Relaxed structures: Cs4HFBr2

Biaxial strain was applied to Cs4HFBr2 in the (010) plane. Positive strain is tensile. Indices refer to the conventional cell of the ordered crystal (Cmmm). The atoms and the rest of the lattice relaxed, so that the only stress is the imposed one.

Cs4HFBr2 (Cmmm), -1.2% biaxial strain in the (010) plane, relaxed in PBE (GPAW):
{"group": "Cmmm", "cell": {"a": 11.634, "b": 12.552, "c": 4.124}, "sites": [["Br", "4e", 0.25, 0.25, 0], ["Cs", "4h", 0.1772, 0, 0.5], ["Cs", "4j", 0, 0.3209, 0.5], ["F", "2a", 0, 0, 0], ["H", "2b", 0, 0.5, 0]]}

Cs4HFBr2 (Cmmm), -2.4% biaxial strain in the (010) plane, relaxed in PBE (GPAW):
{"group": "Cmmm", "cell": {"a": 11.492, "b": 12.685, "c": 4.074}, "sites": [["Br", "4e", 0.25, 0.25, 0], ["Cs", "4h", 0.1795, 0, 0.5], ["Cs", "4j", 0, 0.3212, 0.5], ["F", "2a", 0, 0, 0], ["H", "2b", 0, 0.5, 0]]}

Cs4HFBr2 (Cmmm), -3.6% biaxial strain in the (010) plane, relaxed in PBE (GPAW):
{"group": "Cmmm", "cell": {"a": 11.351, "b": 12.826, "c": 4.024}, "sites": [["Br", "4e", 0.25, 0.25, 0], ["Cs", "4h", 0.1819, 0, 0.5], ["Cs", "4j", 0, 0.3218, 0.5], ["F", "2a", 0, 0, 0], ["H", "2b", 0, 0.5, 0]]}

Cs4HFBr2 (Cmmm), -3.6% biaxial strain in the (010) plane, other dimensions held, relaxed in PBE (GPAW):
{"group": "Cmmm", "cell": {"a": 11.351, "b": 12.428, "c": 4.024}, "sites": [["Br", "4e", 0.25, 0.25, 0], ["Cs", "4h", 0.1822, 0, 0.5], ["Cs", "4j", 0, 0.3192, 0.5], ["F", "2a", 0, 0, 0], ["H", "2b", 0, 0.5, 0]]}
